Relaxed point defects in Ru3SeS5 (P212121)

Each is one defect in a periodic cell, named by the atoms that it adds and removes. Nearby atoms may have rearranged, and its site needn't be the most stable one. Unless it was free, the lattice is the bulk crystal's, which may come from another functional.

Se in place of one Ru atom (Ru47S80Se17, charge +2), loosely relaxed in r2SCAN:
144
Lattice="0 11.3826 0 -11.3819 5.6913 0 0 0 17.0771" pbc="T T T"
Ru -11.347 5.681 0.045
Ru -5.66 5.681 0.05
Ru -11.35 11.378 0.054
Ru -5.66 11.376 0.051
S -0.626 2.232 0.606
S -7.871 5.035 0.608
S -2.184 5.043 0.624
S -6.318 7.908 0.625
S -0.632 7.908 0.622
S -7.872 10.731 0.623
S -2.189 10.728 0.613
S -6.32 13.598 0.628
Se -3.501 2.181 2.158
S -5.044 5.028 2.224
Se -9.178 7.876 2.153
Se -3.493 7.868 2.161
S -10.732 10.727 2.227
S -5.054 10.719 2.228
Se -9.179 13.55 2.157
S -10.721 16.399 2.222
Ru -0.035 2.845 2.847
Ru -8.507 5.635 2.826
Ru -2.83 5.637 2.846
Ru -8.516 11.323 2.846
Ru -2.824 11.333 2.834
Ru -5.717 8.534 2.853
Ru -0.027 8.518 2.856
Ru -5.722 14.224 2.854
S -0.686 0.682 3.309
S -2.197 3.489 3.519
S -6.301 6.306 3.465
S -0.634 6.296 3.475
S -7.866 9.175 3.52
S -2.186 9.168 3.523
S -6.319 12 3.481
S -7.868 14.851 3.515
S -9.035 6.369 4.923
S -5.065 3.467 5.041
S -3.512 6.326 4.996
S -10.741 9.156 5.038
S -5.057 9.151 5.042
S -9.176 11.987 5.004
S -3.496 12.032 4.997
S -10.692 14.672 4.999
Ru -2.867 2.804 5.691
Se -11.343 5.703 5.667
Ru -5.659 5.685 5.672
Ru -8.536 8.48 5.679
Ru -2.869 8.483 5.687
Ru -11.345 11.375 5.676
Ru -5.655 11.386 5.676
Ru -8.547 14.154 5.682
S -6.329 7.879 6.304
S -0.648 7.866 6.314
S -6.326 13.566 6.306
S -0.715 2.348 6.354
Se -7.897 5.003 6.371
Se -2.211 5.051 6.36
Se -7.879 10.714 6.371
Se -2.321 10.682 6.422
S -3.517 2.2 7.918
S -5.068 5.061 7.899
S -9.198 7.882 7.902
S -3.518 7.877 7.907
S -10.755 10.759 7.91
S -5.085 10.757 7.916
S -9.191 13.562 7.911
S -10.723 16.387 8.081
Ru -0.03 2.848 8.484
Ru -5.721 8.528 8.486
Ru -0.023 8.522 8.498
Ru -5.719 14.222 8.483
Ru -8.573 5.693 8.61
Ru -2.877 5.703 8.599
Ru -8.564 11.389 8.597
Ru -2.883 11.391 8.616
S -0.678 0.662 9.2
S -2.218 3.486 9.192
S -6.347 6.347 9.175
S -0.666 6.338 9.184
S -7.904 9.166 9.185
S -2.221 9.156 9.197
S -6.355 12.04 9.184
S -7.9 14.854 9.192
Se -5.042 3.517 10.718
Se -10.727 9.205 10.727
Se -5.042 9.206 10.72
Se -10.737 14.884 10.748
S -9.17 6.356 10.794
S -3.489 6.356 10.783
S -9.178 12.044 10.782
S -3.492 12.05 10.796
Ru -0.018 0.058 11.403
Ru -2.812 2.853 11.403
Ru -5.706 5.747 11.384
Ru -0.015 5.744 11.39
Ru -8.498 8.541 11.401
Ru -2.814 8.542 11.406
Ru -5.706 11.44 11.39
Ru -8.502 14.23 11.404
S -7.9 5.074 12.029
S -2.213 5.077 12.026
S -7.903 10.768 12.026
S -2.211 10.767 12.032
S -0.661 2.212 12.075
S -6.347 7.903 12.07
S -0.665 7.893 12.079
S -6.348 13.595 12.07
S -5.033 5.062 13.543
S -10.724 10.752 13.548
S -5.035 10.752 13.548
S -3.483 2.23 13.593
S -9.171 7.92 13.59
S -3.484 7.919 13.595
S -9.173 13.608 13.594
S -10.724 16.443 13.553
Ru -5.676 2.907 14.222
Ru -8.566 5.695 14.215
Ru -2.876 5.695 14.213
Ru -11.365 8.597 14.222
Ru -5.676 8.597 14.222
Ru -8.567 11.385 14.215
Ru -2.877 11.386 14.214
Ru -11.368 14.287 14.226
S -2.199 3.511 14.834
S -7.888 9.201 14.833
S -2.2 9.201 14.837
S -7.889 14.891 14.834
Se -0.646 0.673 14.896
Se -6.334 6.363 14.895
Se -0.645 6.362 14.898
Se -6.335 12.056 14.896
S -5.027 3.501 16.431
S -9.161 6.325 16.426
S -3.471 6.322 16.432
S -10.714 9.2 16.427
S -5.027 9.194 16.432
S -9.16 12.013 16.431
S -3.471 12.017 16.43
S -10.715 14.885 16.43
Ru -2.817 2.861 17.013
Ru -2.819 8.548 17.014
Ru -8.507 8.551 17.012
Ru -8.508 14.238 17.012

Se in place of one Ru atom (Ru47S80Se17, charge +4), loosely relaxed in r2SCAN:
144
Lattice="0 11.3826 0 -11.3819 5.6913 0 0 0 17.0771" pbc="T T T"
Ru -11.351 5.68 0.047
Ru -5.664 5.681 0.051
Ru -11.352 11.378 0.053
Ru -5.664 11.377 0.051
S -0.627 2.232 0.603
S -7.87 5.045 0.609
S -2.19 5.042 0.624
S -6.319 7.912 0.621
S -0.631 7.902 0.616
S -7.876 10.734 0.619
S -2.197 10.729 0.61
S -6.321 13.599 0.624
Se -9.186 7.883 2.148
Se -3.506 2.184 2.154
S -5.05 5.029 2.221
Se -3.501 7.868 2.157
S -10.739 10.728 2.221
S -5.062 10.722 2.222
Se -9.183 13.553 2.152
S -10.74 16.402 2.213
Ru -8.537 5.635 2.846
Ru -2.836 5.64 2.849
Ru -8.525 11.325 2.846
Ru -2.831 11.33 2.842
Ru -0.038 2.839 2.862
Ru -5.723 8.535 2.853
Ru -0.034 8.531 2.861
Ru -5.723 14.227 2.852
S -0.702 0.688 3.312
S -2.203 3.491 3.517
S -6.299 6.307 3.464
S -0.64 6.295 3.471
S -7.875 9.178 3.513
S -2.193 9.168 3.515
S -6.323 12.002 3.475
S -7.871 14.851 3.509
S -9.015 6.387 4.917
S -5.064 3.463 5.042
S -3.518 6.322 5.004
S -5.06 9.147 5.036
S -10.747 9.16 5.041
S -9.177 11.983 5.002
S -3.504 12.025 4.988
S -10.681 14.66 4.982
Ru -2.852 2.79 5.688
Se -11.353 5.701 5.675
Ru -5.66 5.683 5.674
Ru -8.554 8.471 5.683
Ru -2.852 8.486 5.677
Ru -11.346 11.376 5.674
Ru -5.651 11.383 5.671
Ru -8.555 14.166 5.682
S -6.324 7.879 6.311
S -0.642 7.859 6.308
S -6.321 13.566 6.306
S -0.722 2.361 6.374
Se -7.887 5.006 6.38
Se -2.209 5.052 6.364
Se -7.873 10.715 6.364
Se -2.341 10.667 6.428
S -3.512 2.202 7.924
S -5.065 5.061 7.905
S -9.189 7.886 7.915
S -3.51 7.877 7.915
S -10.75 10.762 7.913
S -5.085 10.757 7.918
S -9.182 13.562 7.91
S -10.704 16.379 8.084
Ru -0.023 2.839 8.48
Ru -5.717 8.529 8.486
Ru -0.019 8.531 8.484
Ru -5.716 14.22 8.485
Ru -8.567 5.697 8.604
Ru -2.872 5.702 8.599
Ru -8.559 11.386 8.596
Ru -2.858 11.397 8.606
S -0.66 0.661 9.209
S -2.214 3.484 9.197
S -6.339 6.346 9.181
S -0.66 6.337 9.19
S -7.897 9.166 9.188
S -2.212 9.152 9.201
S -6.35 12.038 9.186
S -7.894 14.851 9.192
Se -5.041 3.516 10.722
Se -10.727 9.21 10.733
Se -5.041 9.204 10.724
S -9.164 6.355 10.799
S -3.485 6.354 10.787
S -9.173 12.045 10.783
S -3.493 12.042 10.795
Se -10.734 14.883 10.75
Ru -0.014 0.058 11.401
Ru -2.809 2.851 11.399
Ru -5.704 5.749 11.385
Ru -0.013 5.745 11.389
Ru -8.498 8.541 11.398
Ru -2.811 8.541 11.406
Ru -5.703 11.441 11.39
Ru -8.498 14.23 11.4
S -7.897 5.075 12.03
S -2.211 5.074 12.03
S -7.901 10.767 12.025
S -2.208 10.764 12.031
S -0.659 2.213 12.076
S -6.345 7.904 12.074
S -0.664 7.893 12.079
S -6.346 13.595 12.073
S -5.034 5.059 13.545
S -5.035 10.75 13.55
S -3.482 2.229 13.593
S -9.171 7.92 13.593
S -3.484 7.92 13.597
S -10.724 10.752 13.55
S -9.171 13.61 13.592
S -10.722 16.44 13.554
Ru -5.674 2.905 14.224
Ru -8.568 5.693 14.217
Ru -2.878 5.694 14.214
Ru -11.366 8.597 14.222
Ru -5.675 8.594 14.224
Ru -8.568 11.385 14.214
Ru -2.878 11.386 14.212
Ru -11.366 14.285 14.225
S -2.2 3.511 14.833
S -7.888 9.201 14.83
S -2.2 9.201 14.833
S -7.889 14.89 14.832
Se -0.648 0.673 14.894
Se -6.334 6.361 14.893
Se -0.647 6.361 14.895
Se -6.336 12.055 14.894
S -5.027 3.502 16.431
S -9.164 6.329 16.428
S -3.473 6.323 16.431
S -10.716 9.2 16.426
S -5.028 9.194 16.431
S -9.162 12.017 16.426
S -3.475 12.017 16.428
S -10.716 14.884 16.427
Ru -2.817 2.86 17.014
Ru -2.818 8.547 17.017
Ru -8.51 8.552 17.011
Ru -8.51 14.24 17.014

Se in place of one Ru atom (Ru47S80Se17, charge +3, atomic moments summing to 0.9 μB), loosely relaxed in r2SCAN:
144
Lattice="0 11.3826 0 -11.3819 5.6913 0 0 0 17.0771" pbc="T T T"
Ru -11.348 5.682 0.045
Ru -5.663 5.684 0.052
Ru -11.352 11.379 0.054
Ru -5.662 11.378 0.054
S -0.628 2.232 0.602
S -7.872 5.041 0.611
S -2.188 5.042 0.622
S -6.32 7.912 0.624
S -0.635 7.907 0.618
S -7.875 10.734 0.623
S -2.193 10.727 0.609
S -6.321 13.6 0.626
Se -3.504 2.185 2.154
S -5.049 5.026 2.223
Se -9.183 7.878 2.151
Se -3.496 7.869 2.159
S -10.738 10.729 2.224
S -5.059 10.718 2.227
Se -9.18 13.551 2.154
S -10.735 16.4 2.218
Ru -8.526 5.633 2.843
Ru -2.835 5.638 2.846
Ru -8.523 11.323 2.848
Ru -2.829 11.334 2.834
Ru -0.036 2.844 2.85
Ru -5.719 8.531 2.856
Ru -0.027 8.522 2.856
Ru -5.724 14.223 2.855
S -0.694 0.687 3.311
S -2.198 3.49 3.516
S -6.299 6.304 3.466
S -0.639 6.297 3.473
S -7.871 9.175 3.515
S -2.185 9.17 3.517
S -6.323 11.998 3.477
S -7.871 14.848 3.515
S -9.016 6.382 4.922
S -5.064 3.464 5.042
S -3.514 6.323 4.999
S -10.747 9.158 5.037
S -5.059 9.152 5.04
S -9.178 11.986 5.003
S -3.498 12.033 4.988
S -10.689 14.67 4.99
Ru -2.859 2.801 5.688
Se -11.353 5.701 5.674
Ru -5.657 5.684 5.675
Ru -8.548 8.476 5.682
Ru -2.858 8.484 5.682
Ru -11.347 11.375 5.675
Ru -5.649 11.388 5.675
Ru -8.552 14.159 5.685
S -6.326 7.878 6.308
S -0.642 7.863 6.313
S -6.325 13.569 6.307
S -0.717 2.351 6.364
Se -7.892 5.003 6.378
Se -2.21 5.051 6.362
Se -7.874 10.716 6.367
Se -2.338 10.671 6.424
S -3.514 2.203 7.917
S -5.067 5.062 7.905
S -9.196 7.882 7.911
S -3.512 7.878 7.913
S -10.751 10.758 7.911
S -5.084 10.757 7.918
S -9.187 13.561 7.913
S -10.715 16.381 8.081
Ru -0.029 2.845 8.483
Ru -5.719 8.529 8.484
Ru -0.022 8.523 8.495
Ru -5.715 14.221 8.485
Ru -8.571 5.693 8.609
Ru -2.873 5.702 8.597
Ru -8.561 11.387 8.597
Ru -2.864 11.397 8.605
S -0.665 0.662 9.205
S -2.218 3.485 9.194
S -6.344 6.347 9.179
S -0.662 6.335 9.186
S -7.9 9.165 9.187
S -2.215 9.156 9.2
S -6.351 12.039 9.184
S -7.895 14.851 9.193
Se -5.04 3.516 10.721
Se -10.725 9.207 10.729
Se -5.04 9.204 10.722
Se -10.734 14.885 10.749
S -9.167 6.356 10.799
S -3.487 6.353 10.784
S -9.174 12.044 10.784
S -3.49 12.046 10.793
Ru -0.017 0.059 11.403
Ru -2.808 2.851 11.4
Ru -5.704 5.748 11.385
Ru -0.014 5.744 11.388
Ru -8.497 8.542 11.401
Ru -2.81 8.538 11.404
Ru -5.702 11.44 11.388
Ru -8.501 14.23 11.403
S -7.897 5.074 12.029
S -2.212 5.075 12.027
S -7.899 10.767 12.026
S -2.21 10.764 12.031
S -0.658 2.214 12.075
S -6.346 7.903 12.072
S -0.662 7.893 12.079
S -6.347 13.595 12.071
S -5.034 5.059 13.545
S -10.725 10.751 13.549
S -5.035 10.751 13.548
S -3.483 2.229 13.592
S -9.17 7.921 13.593
S -3.484 7.92 13.594
S -9.171 13.61 13.594
S -10.724 16.44 13.554
Ru -5.674 2.904 14.224
Ru -8.568 5.694 14.215
Ru -2.877 5.695 14.213
Ru -11.364 8.597 14.223
Ru -5.676 8.595 14.223
Ru -8.568 11.385 14.214
Ru -2.877 11.386 14.213
Ru -11.366 14.284 14.227
S -2.199 3.511 14.831
S -7.888 9.202 14.833
S -2.2 9.2 14.833
S -7.888 14.892 14.833
Se -0.646 0.673 14.894
Se -6.335 6.362 14.894
Se -0.646 6.361 14.897
Se -6.336 12.054 14.896
S -5.028 3.503 16.431
S -9.161 6.327 16.427
S -3.473 6.322 16.43
S -10.716 9.201 16.427
S -5.03 9.195 16.431
S -9.161 12.015 16.429
S -3.474 12.015 16.428
S -10.717 14.885 16.429
Ru -2.818 2.859 17.01
Ru -2.822 8.547 17.012
Ru -8.511 8.553 17.013
Ru -8.511 14.239 17.013

Se in place of one Ru atom (Ru47S80Se17, charge +5, atomic moments summing to 0.9 μB), loosely relaxed in r2SCAN:
144
Lattice="0 11.3826 0 -11.3819 5.6913 0 0 0 17.0771" pbc="T T T"
Ru -11.349 5.685 0.047
Ru -5.662 5.683 0.05
Ru -11.353 11.379 0.051
Ru -5.662 11.376 0.052
S -0.63 2.237 0.597
S -7.867 5.046 0.604
S -2.19 5.042 0.623
S -6.317 7.914 0.621
S -0.631 7.902 0.614
S -7.875 10.734 0.619
S -2.195 10.727 0.607
S -6.319 13.599 0.624
Se -9.186 7.884 2.148
Se -3.507 2.19 2.156
S -5.051 5.029 2.221
Se -3.5 7.869 2.156
S -10.739 10.732 2.219
S -5.061 10.722 2.222
Se -9.18 13.55 2.151
S -10.735 16.395 2.216
Ru -8.54 5.636 2.84
Ru -2.836 5.642 2.848
Ru -8.524 11.322 2.846
Ru -2.82 11.336 2.849
Ru -0.041 2.839 2.863
Ru -5.719 8.533 2.855
Ru -0.03 8.532 2.86
Ru -5.725 14.225 2.855
S -0.71 0.703 3.278
S -2.206 3.494 3.52
S -6.296 6.306 3.465
S -0.641 6.294 3.471
S -7.873 9.174 3.513
S -2.191 9.165 3.517
S -6.322 12.003 3.476
S -7.872 14.851 3.508
S -9.006 6.388 4.91
S -5.065 3.465 5.043
S -3.515 6.323 5.004
S -5.061 9.149 5.037
S -10.748 9.164 5.043
S -9.177 11.983 5
S -3.506 12.028 4.99
S -10.679 14.661 4.982
Ru -2.853 2.791 5.689
Se -11.356 5.7 5.677
Ru -5.655 5.687 5.675
Ru -8.559 8.469 5.682
Ru -2.85 8.488 5.68
Ru -11.346 11.376 5.674
Ru -5.649 11.385 5.676
Ru -8.556 14.166 5.682
S -6.325 7.882 6.31
S -0.644 7.852 6.303
S -6.321 13.568 6.306
S -0.725 2.361 6.374
Se -7.884 5.007 6.374
Se -2.209 5.053 6.365
Se -7.873 10.715 6.362
Se -2.347 10.667 6.433
S -3.512 2.203 7.925
S -5.066 5.058 7.906
S -9.192 7.888 7.915
S -3.51 7.878 7.916
S -10.748 10.762 7.913
S -5.086 10.754 7.92
S -9.179 13.559 7.908
S -10.697 16.362 8.12
Ru -0.027 2.837 8.482
Ru -5.72 8.527 8.484
Ru -0.019 8.533 8.478
Ru -5.714 14.218 8.485
Ru -8.581 5.691 8.596
Ru -2.872 5.701 8.599
Ru -8.559 11.385 8.596
Ru -2.856 11.398 8.61
S -0.666 0.667 9.21
S -2.217 3.485 9.198
S -6.34 6.343 9.182
S -0.66 6.334 9.192
S -7.896 9.165 9.188
S -2.213 9.151 9.202
S -6.349 12.036 9.186
S -7.892 14.844 9.19
Se -5.041 3.515 10.722
Se -10.727 9.21 10.734
Se -5.042 9.203 10.724
S -9.164 6.357 10.8
S -3.486 6.354 10.788
S -9.174 12.044 10.782
S -3.495 12.041 10.8
Se -10.736 14.88 10.756
Ru -0.016 0.058 11.405
Ru -2.81 2.85 11.401
Ru -5.705 5.748 11.383
Ru -0.014 5.746 11.39
Ru -8.498 8.541 11.396
Ru -2.811 8.539 11.405
Ru -5.705 11.44 11.389
Ru -8.501 14.23 11.398
S -7.897 5.074 12.026
S -2.212 5.073 12.027
S -7.902 10.765 12.025
S -2.209 10.761 12.032
S -0.658 2.214 12.078
S -6.346 7.904 12.073
S -0.666 7.891 12.08
S -6.347 13.595 12.071
S -5.036 5.059 13.544
S -10.725 10.752 13.548
S -5.036 10.751 13.549
S -3.482 2.229 13.596
S -9.169 7.922 13.592
S -3.485 7.92 13.596
S -9.169 13.61 13.592
S -10.722 16.44 13.555
Ru -5.674 2.906 14.222
Ru -8.569 5.696 14.212
Ru -2.878 5.695 14.21
Ru -11.362 8.596 14.227
Ru -5.676 8.596 14.221
Ru -8.57 11.382 14.217
Ru -2.878 11.382 14.217
Ru -11.366 14.286 14.224
S -2.201 3.511 14.833
S -7.886 9.199 14.831
S -2.201 9.199 14.833
S -7.889 14.892 14.83
Se -0.649 0.672 14.893
Se -6.334 6.362 14.893
Se -0.647 6.362 14.895
Se -6.336 12.057 14.893
S -5.029 3.503 16.43
S -9.161 6.331 16.426
S -3.471 6.324 16.43
S -10.714 9.202 16.428
S -5.029 9.191 16.43
S -9.162 12.017 16.427
S -3.474 12.016 16.431
S -10.715 14.886 16.428
Ru -2.818 2.859 17.014
Ru -2.818 8.547 17.017
Ru -8.51 8.553 17.011
Ru -8.508 14.241 17.012

S in place of one Ru atom (Ru47S81Se16, charge +2), loosely relaxed in r2SCAN:
144
Lattice="0 11.3826 0 -11.3819 5.6913 0 0 0 17.0771" pbc="T T T"
Ru -11.348 5.683 0.049
Ru -5.663 5.685 0.052
Ru -11.351 11.378 0.053
Ru -5.661 11.376 0.055
S -0.627 2.23 0.608
S -7.872 5.036 0.615
S -2.185 5.041 0.625
S -6.319 7.911 0.628
S -0.632 7.907 0.625
S -7.874 10.73 0.626
S -2.188 10.728 0.617
S -6.32 13.599 0.629
Se -3.5 2.183 2.16
S -5.048 5.03 2.226
Se -9.179 7.877 2.155
Se -3.493 7.871 2.164
S -10.734 10.728 2.227
S -5.052 10.72 2.23
Se -9.178 13.552 2.158
S -10.727 16.403 2.23
Ru -8.518 5.638 2.837
Ru -2.833 5.64 2.846
Ru -8.519 11.322 2.849
Ru -2.818 11.336 2.841
Ru -0.036 2.844 2.852
Ru -5.718 8.534 2.857
Ru -0.024 8.524 2.861
Ru -5.722 14.224 2.856
S -0.681 0.682 3.331
S -2.196 3.491 3.519
S -6.308 6.307 3.469
S -0.635 6.299 3.476
S -7.87 9.173 3.522
S -2.182 9.17 3.525
S -6.318 11.999 3.481
S -7.871 14.854 3.516
S -9.079 6.361 4.935
S -5.065 3.466 5.043
S -3.513 6.327 4.998
S -10.745 9.15 5.042
S -5.054 9.153 5.045
S -9.178 11.988 5.006
S -3.489 12.028 5.002
S -10.695 14.696 5.004
Ru -2.86 2.8 5.688
S -11.352 5.711 5.66
Ru -5.663 5.687 5.672
Ru -8.546 8.475 5.681
Ru -2.86 8.488 5.686
Ru -11.348 11.375 5.674
Ru -5.649 11.384 5.678
Ru -8.551 14.16 5.681
S -0.711 2.327 6.349
S -6.333 7.876 6.303
S -0.642 7.872 6.308
S -6.326 13.566 6.308
Se -7.906 5.008 6.368
Se -2.211 5.049 6.361
Se -7.877 10.712 6.37
Se -2.279 10.692 6.412
S -3.513 2.199 7.913
S -5.072 5.062 7.901
S -9.2 7.879 7.901
S -3.513 7.879 7.906
S -10.752 10.755 7.906
S -5.075 10.755 7.912
S -9.191 13.562 7.908
S -10.725 16.387 8.057
Ru -0.032 2.839 8.478
Ru -5.72 8.528 8.481
Ru -0.022 8.523 8.493
Ru -5.715 14.219 8.485
Ru -8.577 5.692 8.606
Ru -2.876 5.702 8.597
Ru -8.562 11.387 8.597
Ru -2.871 11.392 8.607
S -0.669 0.654 9.193
S -2.22 3.483 9.19
S -6.349 6.348 9.176
S -0.664 6.335 9.18
S -7.903 9.165 9.183
S -2.218 9.159 9.193
S -6.351 12.037 9.182
S -7.899 14.852 9.186
Se -5.041 3.517 10.719
Se -10.728 9.208 10.722
Se -5.043 9.206 10.717
Se -10.735 14.886 10.743
S -9.172 6.355 10.793
S -3.488 6.355 10.782
S -9.177 12.044 10.782
S -3.49 12.048 10.791
Ru -0.018 0.058 11.402
Ru -2.811 2.852 11.402
Ru -0.016 5.746 11.388
Ru -5.705 5.75 11.387
Ru -8.501 8.542 11.399
Ru -2.814 8.541 11.403
Ru -5.703 11.441 11.39
Ru -8.502 14.231 11.401
S -7.899 5.074 12.027
S -2.213 5.076 12.027
S -7.901 10.768 12.024
S -2.212 10.766 12.031
S -0.66 2.214 12.072
S -6.348 7.905 12.07
S -0.664 7.896 12.077
S -6.348 13.596 12.07
S -5.036 5.059 13.545
S -5.035 10.749 13.548
S -10.725 10.75 13.546
S -3.482 2.229 13.592
S -9.17 7.92 13.591
S -3.483 7.92 13.593
S -9.171 13.61 13.592
S -10.725 16.44 13.552
Ru -5.674 2.902 14.225
Ru -8.569 5.694 14.213
Ru -2.88 5.695 14.215
Ru -11.364 8.595 14.223
Ru -5.674 8.593 14.226
Ru -8.568 11.386 14.213
Ru -2.879 11.386 14.216
Ru -11.367 14.283 14.227
S -2.198 3.512 14.833
S -7.887 9.202 14.833
S -2.199 9.201 14.836
S -7.887 14.892 14.833
Se -0.646 0.671 14.896
Se -6.336 6.361 14.895
Se -0.647 6.36 14.897
Se -6.336 12.053 14.898
S -5.027 3.504 16.433
S -9.16 6.324 16.429
S -3.472 6.322 16.434
S -10.714 9.2 16.428
S -5.026 9.196 16.434
S -9.16 12.013 16.432
S -3.472 12.015 16.433
S -10.715 14.885 16.433
Ru -2.817 2.859 17.012
Ru -8.507 8.55 17.011
Ru -2.819 8.547 17.015
Ru -8.508 14.238 17.011

S in place of one Ru atom (Ru47S81Se16, charge +4, atomic moments summing to 1.8 μB), loosely relaxed in r2SCAN:
144
Lattice="0 11.3826 0 -11.3819 5.6913 0 0 0 17.0771" pbc="T T T"
Ru -11.349 5.685 0.048
Ru -5.663 5.686 0.053
Ru -11.352 11.38 0.052
Ru -5.659 11.378 0.055
S -0.63 2.236 0.595
S -7.87 5.042 0.607
S -2.187 5.044 0.625
S -6.317 7.913 0.626
S -0.633 7.907 0.619
S -7.874 10.732 0.617
S -2.191 10.725 0.608
S -6.32 13.601 0.624
Se -9.186 7.881 2.15
Se -3.504 2.192 2.158
S -5.052 5.03 2.224
Se -3.496 7.872 2.16
S -10.736 10.732 2.221
S -5.059 10.721 2.223
Se -9.178 13.549 2.154
S -10.734 16.391 2.224
Ru -8.54 5.636 2.839
Ru -2.836 5.643 2.85
Ru -8.52 11.322 2.843
Ru -0.043 2.836 2.861
Ru -5.718 8.533 2.859
Ru -0.024 8.527 2.86
Ru -2.81 11.341 2.852
Ru -5.724 14.224 2.856
S -0.709 0.704 3.278
S -2.205 3.495 3.523
S -6.303 6.307 3.468
S -0.639 6.295 3.473
S -7.873 9.172 3.514
S -2.18 9.165 3.519
S -6.318 12.002 3.478
S -7.873 14.851 3.51
S -9.049 6.373 4.921
S -5.069 3.468 5.042
S -3.516 6.327 5.004
S -10.751 9.155 5.047
S -5.054 9.152 5.041
S -9.177 11.983 4.999
S -3.492 12.035 4.997
S -10.691 14.699 5.002
S -0.001 0.021 5.675
Ru -2.862 2.801 5.692
Ru -5.662 5.69 5.674
Ru -8.56 8.468 5.679
Ru -2.842 8.492 5.683
Ru -11.346 11.373 5.676
Ru -5.641 11.383 5.677
Ru -8.55 14.158 5.677
S -6.329 7.881 6.307
S -0.635 7.859 6.299
S -6.322 13.567 6.307
S -0.72 2.325 6.357
Se -7.901 5.005 6.364
Se -2.209 5.052 6.366
Se -7.87 10.712 6.361
Se -2.302 10.682 6.423
S -3.512 2.204 7.921
S -5.07 5.06 7.904
S -9.201 7.886 7.907
S -3.507 7.883 7.912
S -10.747 10.758 7.909
S -5.078 10.754 7.915
S -9.179 13.558 7.902
S -10.7 16.36 8.121
Ru -0.031 2.835 8.479
Ru -5.718 8.526 8.481
Ru -0.013 8.533 8.485
Ru -5.715 14.22 8.484
Ru -8.59 5.689 8.593
Ru -2.873 5.705 8.599
Ru -8.556 11.383 8.592
Ru -2.852 11.395 8.606
S -0.665 0.665 9.205
S -2.218 3.486 9.193
S -6.342 6.344 9.182
S -0.661 6.331 9.189
S -7.898 9.163 9.185
S -2.212 9.156 9.198
S -6.345 12.036 9.185
S -7.896 14.843 9.186
Se -5.042 3.517 10.721
Se -10.728 9.209 10.727
Se -5.043 9.205 10.721
S -9.168 6.36 10.799
S -3.486 6.354 10.787
S -9.173 12.042 10.78
S -3.491 12.044 10.796
Se -10.735 14.883 10.759
Ru -0.017 0.061 11.408
Ru -2.811 2.851 11.4
Ru -0.014 5.747 11.39
Ru -5.706 5.751 11.386
Ru -8.498 8.543 11.396
Ru -2.812 8.54 11.402
Ru -5.702 11.441 11.39
Ru -8.501 14.229 11.399
S -7.897 5.074 12.025
S -2.212 5.074 12.029
S -7.899 10.767 12.024
S -2.21 10.762 12.033
S -0.659 2.217 12.076
S -6.347 7.906 12.073
S -0.667 7.892 12.08
S -6.346 13.596 12.071
S -5.038 5.056 13.545
S -10.725 10.749 13.548
S -5.036 10.748 13.549
S -3.481 2.23 13.594
S -9.167 7.921 13.591
S -3.484 7.919 13.594
S -9.171 13.61 13.592
S -10.724 16.439 13.556
Ru -5.674 2.901 14.226
Ru -8.57 5.694 14.211
Ru -2.882 5.693 14.214
Ru -11.36 8.591 14.228
Ru -5.674 8.591 14.225
Ru -8.568 11.384 14.212
Ru -2.879 11.384 14.217
Ru -11.368 14.285 14.225
S -2.198 3.511 14.833
S -7.885 9.202 14.831
S -2.201 9.2 14.834
S -7.888 14.89 14.831
Se -0.649 0.669 14.894
Se -6.335 6.36 14.894
Se -0.649 6.36 14.895
Se -6.336 12.053 14.895
S -5.029 3.505 16.433
S -9.161 6.328 16.426
S -3.473 6.323 16.433
S -10.713 9.204 16.428
S -5.029 9.195 16.432
S -9.161 12.015 16.427
S -3.473 12.017 16.433
S -10.717 14.884 16.431
Ru -2.818 2.86 17.014
Ru -8.509 8.55 17.01
Ru -2.821 8.548 17.016
Ru -8.51 14.239 17.012
